Relaxed structures from a DFT study of CHCHCHCHCHCC adsorbed on Mo(110)

They can include metastable forms and reference structures, such as a clean host or a free molecule. Learned potentials proposed many of the starting structures, and made any amorphous part.

A slab (C7H5Mo64), relaxed in rev-vdW-DF2 with the first 32 atoms held:
76
Lattice="10.9074 0 0 -3.6358 10.2836 0 0 0 22.5" pbc="T T F"
Mo 0 0 6
Mo 2.727 0 6
Mo 5.454 0 6
Mo 8.181 0 6
Mo -0.909 2.571 6
Mo 1.818 2.571 6
Mo 4.545 2.571 6
Mo 7.272 2.571 6
Mo -1.818 5.142 6
Mo 0.909 5.142 6
Mo 3.636 5.142 6
Mo 6.363 5.142 6
Mo -2.727 7.713 6
Mo 0 7.713 6
Mo 2.727 7.713 6
Mo 5.454 7.713 6
Mo 0.909 1.285 8.226
Mo 3.636 1.285 8.226
Mo 6.363 1.285 8.226
Mo 9.089 1.285 8.226
Mo 0 3.856 8.226
Mo 2.727 3.856 8.226
Mo 5.454 3.856 8.226
Mo 8.181 3.856 8.226
Mo -0.909 6.427 8.226
Mo 1.818 6.427 8.226
Mo 4.545 6.427 8.226
Mo 7.272 6.427 8.226
Mo -1.818 8.998 8.226
Mo 0.909 8.998 8.226
Mo 3.636 8.998 8.226
Mo 6.363 8.998 8.226
Mo -0.905 2.584 10.438
Mo 1.81 2.588 10.448
Mo 4.569 2.587 10.448
Mo 7.307 2.586 10.434
Mo -0.004 7.707 10.45
Mo 5.433 7.701 10.447
Mo 0.001 0.006 10.485
Mo 2.719 0.007 10.478
Mo 5.45 0.008 10.466
Mo -1.812 5.148 10.464
Mo 0.915 5.147 10.457
Mo 3.629 5.141 10.46
Mo 6.363 5.152 10.469
Mo 2.725 7.716 10.454
Mo 8.176 7.718 10.47
Mo 4.546 10.282 10.495
Mo 3.487 1.37 12.635
Mo -0.026 3.825 12.612
Mo 8.165 3.826 12.603
Mo 2.696 3.853 12.615
Mo 5.431 3.859 12.585
Mo -0.899 6.38 12.59
Mo 1.821 6.425 12.607
Mo 4.538 6.425 12.605
Mo 7.27 6.408 12.592
Mo 0.978 8.938 12.615
Mo 0.795 1.285 12.652
Mo 6.278 1.288 12.684
Mo 8.989 1.294 12.706
Mo 6.388 8.936 12.661
Mo -1.762 8.952 12.737
Mo 3.694 8.956 12.659
C 5.002 0.374 13.967
C 3.697 0.005 14.274
C 5.306 10.098 14.268
C -3.077 9.919 14.521
H 0.723 0.759 14.676
C 6.464 9.469 14.83
H 4.369 9.79 14.796
C -2.01 9.053 15.018
C -0.612 9.262 14.979
H -2.342 8.151 15.54
H -0.002 8.542 15.539
H 6.357 8.692 15.598

A slab (C7H5Mo64), relaxed in rev-vdW-DF2 with the first 32 atoms held:
76
Lattice="10.9074 0 0 -3.6358 10.2836 0 0 0 22.5" pbc="T T F"
Mo 0 0 6
Mo 2.727 0 6
Mo 5.454 0 6
Mo 8.181 0 6
Mo -0.909 2.571 6
Mo 1.818 2.571 6
Mo 4.545 2.571 6
Mo 7.272 2.571 6
Mo -1.818 5.142 6
Mo 0.909 5.142 6
Mo 3.636 5.142 6
Mo 6.363 5.142 6
Mo -2.727 7.713 6
Mo 0 7.713 6
Mo 2.727 7.713 6
Mo 5.454 7.713 6
Mo 0.909 1.285 8.226
Mo 3.636 1.285 8.226
Mo 6.363 1.285 8.226
Mo 9.089 1.285 8.226
Mo 0 3.856 8.226
Mo 2.727 3.856 8.226
Mo 5.454 3.856 8.226
Mo 8.181 3.856 8.226
Mo -0.909 6.427 8.226
Mo 1.818 6.427 8.226
Mo 4.545 6.427 8.226
Mo 7.272 6.427 8.226
Mo -1.818 8.998 8.226
Mo 0.909 8.998 8.226
Mo 3.636 8.998 8.226
Mo 6.363 8.998 8.226
Mo 0.013 0.018 10.437
Mo 5.487 0.012 10.431
Mo 8.206 0.013 10.443
Mo 3.609 5.135 10.435
Mo 9.077 5.129 10.448
Mo -0.911 2.579 10.471
Mo 1.812 2.567 10.458
Mo 4.539 2.569 10.453
Mo 7.27 2.58 10.457
Mo 0.883 5.135 10.456
Mo 6.347 5.152 10.475
Mo 0.002 7.705 10.471
Mo 2.732 7.718 10.493
Mo 5.444 7.729 10.494
Mo 8.17 7.712 10.487
Mo -0.9 10.276 10.469
Mo 0.881 1.258 12.595
Mo 3.615 1.309 12.594
Mo 6.349 1.263 12.58
Mo 9.072 1.323 12.585
Mo 0.01 3.841 12.595
Mo 2.712 3.821 12.59
Mo 5.455 3.836 12.604
Mo 8.173 3.866 12.597
Mo -0.944 6.407 12.633
Mo 7.271 6.408 12.638
Mo 0.892 9.04 12.617
Mo 4.53 6.303 12.694
Mo 1.882 6.382 12.71
Mo -1.871 9.041 12.715
Mo 6.328 8.961 12.668
Mo 3.635 9.091 12.735
C -0.559 8.106 13.99
C 5.886 7.322 14.134
C 0.683 7.551 14.227
C 5.068 8.453 14.63
C 3.036 6.957 14.763
C 3.625 8.307 14.807
C 1.609 6.74 14.933
H 6.617 6.912 14.874
H 3.659 6.16 15.205
H 5.535 9.196 15.297
H 3.131 9.057 15.438
H 1.264 5.908 15.553

A slab (C7H5Mo64), relaxed in rev-vdW-DF2 with the first 32 atoms held:
76
Lattice="10.9074 0 0 -3.6358 10.2836 0 0 0 22.5" pbc="T T F"
Mo 0 0 6
Mo 2.727 0 6
Mo 5.454 0 6
Mo 8.181 0 6
Mo -0.909 2.571 6
Mo 1.818 2.571 6
Mo 4.545 2.571 6
Mo 7.272 2.571 6
Mo -1.818 5.142 6
Mo 0.909 5.142 6
Mo 3.636 5.142 6
Mo 6.363 5.142 6
Mo -2.727 7.713 6
Mo 0 7.713 6
Mo 2.727 7.713 6
Mo 5.454 7.713 6
Mo 0.909 1.285 8.226
Mo 3.636 1.285 8.226
Mo 6.363 1.285 8.226
Mo 9.089 1.285 8.226
Mo 0 3.856 8.226
Mo 2.727 3.856 8.226
Mo 5.454 3.856 8.226
Mo 8.181 3.856 8.226
Mo -0.909 6.427 8.226
Mo 1.818 6.427 8.226
Mo 4.545 6.427 8.226
Mo 7.272 6.427 8.226
Mo -1.818 8.998 8.226
Mo 0.909 8.998 8.226
Mo 3.636 8.998 8.226
Mo 6.363 8.998 8.226
Mo 0.912 5.144 10.449
Mo 6.361 5.117 10.445
Mo -1.811 5.169 10.425
Mo 0.006 0 10.473
Mo 2.738 0.006 10.465
Mo 8.173 0 10.469
Mo -0.908 2.573 10.463
Mo 1.819 2.572 10.465
Mo 4.547 2.554 10.477
Mo 7.266 2.568 10.469
Mo 3.636 5.134 10.457
Mo -2.723 7.734 10.462
Mo 0.002 7.721 10.476
Mo 2.731 7.713 10.451
Mo 5.469 7.695 10.473
Mo 1.803 10.272 10.452
Mo 0.92 1.285 12.598
Mo 3.606 1.269 12.607
Mo 6.358 1.27 12.639
Mo 0.023 3.855 12.606
Mo 2.697 3.857 12.602
Mo 8.251 3.881 12.614
Mo -0.834 6.366 12.581
Mo 1.817 6.434 12.613
Mo 4.515 6.523 12.63
Mo 0.9 9.015 12.595
Mo 3.664 8.991 12.605
Mo 9.166 1.253 12.73
Mo 5.382 3.863 12.694
Mo 7.313 6.385 12.661
Mo -1.843 8.922 12.67
Mo 6.335 9.017 12.668
C 7.852 2.174 13.973
C 6.895 3.157 14.184
C 7.513 8.02 14.215
C 5.827 6.2 14.531
H 5.019 7.018 14.574
H -2.463 8.438 14.712
C 7.119 6.785 14.853
C 5.843 3.617 15.025
C 5.276 4.909 14.971
H 4.309 4.994 15.477
H 5.295 2.87 15.612
H 7.763 6.287 15.587

A slab (C7H5Mo64), relaxed in rev-vdW-DF2 with the first 32 atoms held:
76
Lattice="10.9074 0 0 -3.6358 10.2836 0 0 0 22.5" pbc="T T F"
Mo 0 0 6
Mo 2.727 0 6
Mo 5.454 0 6
Mo 8.181 0 6
Mo -0.909 2.571 6
Mo 1.818 2.571 6
Mo 4.545 2.571 6
Mo 7.272 2.571 6
Mo -1.818 5.142 6
Mo 0.909 5.142 6
Mo 3.636 5.142 6
Mo 6.363 5.142 6
Mo -2.727 7.713 6
Mo 0 7.713 6
Mo 2.727 7.713 6
Mo 5.454 7.713 6
Mo 0.909 1.285 8.226
Mo 3.636 1.285 8.226
Mo 6.363 1.285 8.226
Mo 9.089 1.285 8.226
Mo 0 3.856 8.226
Mo 2.727 3.856 8.226
Mo 5.454 3.856 8.226
Mo 8.181 3.856 8.226
Mo -0.909 6.427 8.226
Mo 1.818 6.427 8.226
Mo 4.545 6.427 8.226
Mo 7.272 6.427 8.226
Mo -1.818 8.998 8.226
Mo 0.909 8.998 8.226
Mo 3.636 8.998 8.226
Mo 6.363 8.998 8.226
Mo -0.902 2.598 10.43
Mo 7.29 2.598 10.447
Mo 3.634 5.135 10.449
Mo 2.737 7.689 10.42
Mo 2.724 0.004 10.474
Mo 5.458 0.016 10.463
Mo 8.169 0.017 10.479
Mo 10.884 0.024 10.461
Mo 1.832 2.558 10.487
Mo 4.558 2.572 10.465
Mo 0.894 5.138 10.485
Mo 9.08 5.136 10.451
Mo 6.354 5.151 10.47
Mo -0.015 7.692 10.456
Mo 5.447 7.721 10.474
Mo 8.178 7.703 10.473
Mo 0.98 8.875 12.508
Mo 0.852 1.329 12.607
Mo 9.042 1.283 12.649
Mo 2.727 3.825 12.625
Mo -0.034 3.882 12.605
Mo 5.424 3.872 12.591
Mo 8.184 3.897 12.582
Mo 1.906 6.355 12.599
Mo 4.534 6.416 12.629
Mo 7.257 6.439 12.598
Mo -1.939 9.125 12.63
Mo 6.311 1.275 12.694
Mo -0.868 6.542 12.736
Mo 3.632 8.921 12.677
Mo 6.345 8.983 12.66
Mo 3.591 1.258 12.819
C -0.51 8.149 13.993
C -0.2 9.479 14.203
C 5.101 9.992 14.154
C 6.331 0.118 14.547
C 7.701 0.675 14.583
C 5.131 0.935 14.82
H 2.612 9.312 14.774
C 3.789 0.385 14.919
H 5.814 9.65 14.941
H 7.937 1.417 15.363
H 5.294 1.847 15.403
H 3.11 0.817 15.662

A slab (C7H5Mo64), relaxed in rev-vdW-DF2 with the first 32 atoms held:
76
Lattice="10.9074 0 0 -3.6358 10.2836 0 0 0 22.5" pbc="T T F"
Mo 0 0 6
Mo 2.727 0 6
Mo 5.454 0 6
Mo 8.181 0 6
Mo -0.909 2.571 6
Mo 1.818 2.571 6
Mo 4.545 2.571 6
Mo 7.272 2.571 6
Mo -1.818 5.142 6
Mo 0.909 5.142 6
Mo 3.636 5.142 6
Mo 6.363 5.142 6
Mo -2.727 7.713 6
Mo 0 7.713 6
Mo 2.727 7.713 6
Mo 5.454 7.713 6
Mo 0.909 1.285 8.226
Mo 3.636 1.285 8.226
Mo 6.363 1.285 8.226
Mo 9.089 1.285 8.226
Mo 0 3.856 8.226
Mo 2.727 3.856 8.226
Mo 5.454 3.856 8.226
Mo 8.181 3.856 8.226
Mo -0.909 6.427 8.226
Mo 1.818 6.427 8.226
Mo 4.545 6.427 8.226
Mo 7.272 6.427 8.226
Mo -1.818 8.998 8.226
Mo 0.909 8.998 8.226
Mo 3.636 8.998 8.226
Mo 6.363 8.998 8.226
Mo 7.272 2.547 10.443
Mo 4.565 2.606 10.426
Mo 9.077 5.127 10.448
Mo 5.456 0.023 10.467
Mo 1.82 2.572 10.458
Mo 9.99 2.562 10.46
Mo 0.901 5.148 10.462
Mo 6.36 5.143 10.469
Mo 3.627 5.15 10.451
Mo -2.707 7.691 10.479
Mo 0.001 7.731 10.462
Mo 2.719 7.716 10.465
Mo 5.452 7.716 10.453
Mo -3.619 10.262 10.487
Mo -0.903 10.282 10.48
Mo 4.548 10.276 10.454
Mo 3.664 1.344 12.581
Mo 6.404 1.281 12.595
Mo 9.054 1.3 12.613
Mo 0.073 3.806 12.61
Mo 5.429 3.839 12.553
Mo 2.715 3.888 12.612
Mo 8.207 3.854 12.613
Mo 1.863 6.371 12.628
Mo 4.534 6.434 12.611
Mo 3.657 8.992 12.609
Mo 6.345 8.993 12.615
Mo 0.838 1.319 12.712
Mo -0.87 6.355 12.663
Mo 7.201 6.461 12.653
Mo 0.957 8.941 12.71
Mo -1.876 8.928 12.762
C 2.163 0.518 13.973
C 8.436 5.509 14.143
C -0.295 10.108 14.142
H 8.249 4.456 14.569
C -1.047 7.481 14.644
C -1.371 6.088 14.843
H -1.909 8.194 14.816
C 0.287 7.944 15.025
C 0.568 9.314 14.978
H -0.741 5.483 15.508
H 1.419 9.754 15.501
H 0.955 7.261 15.56
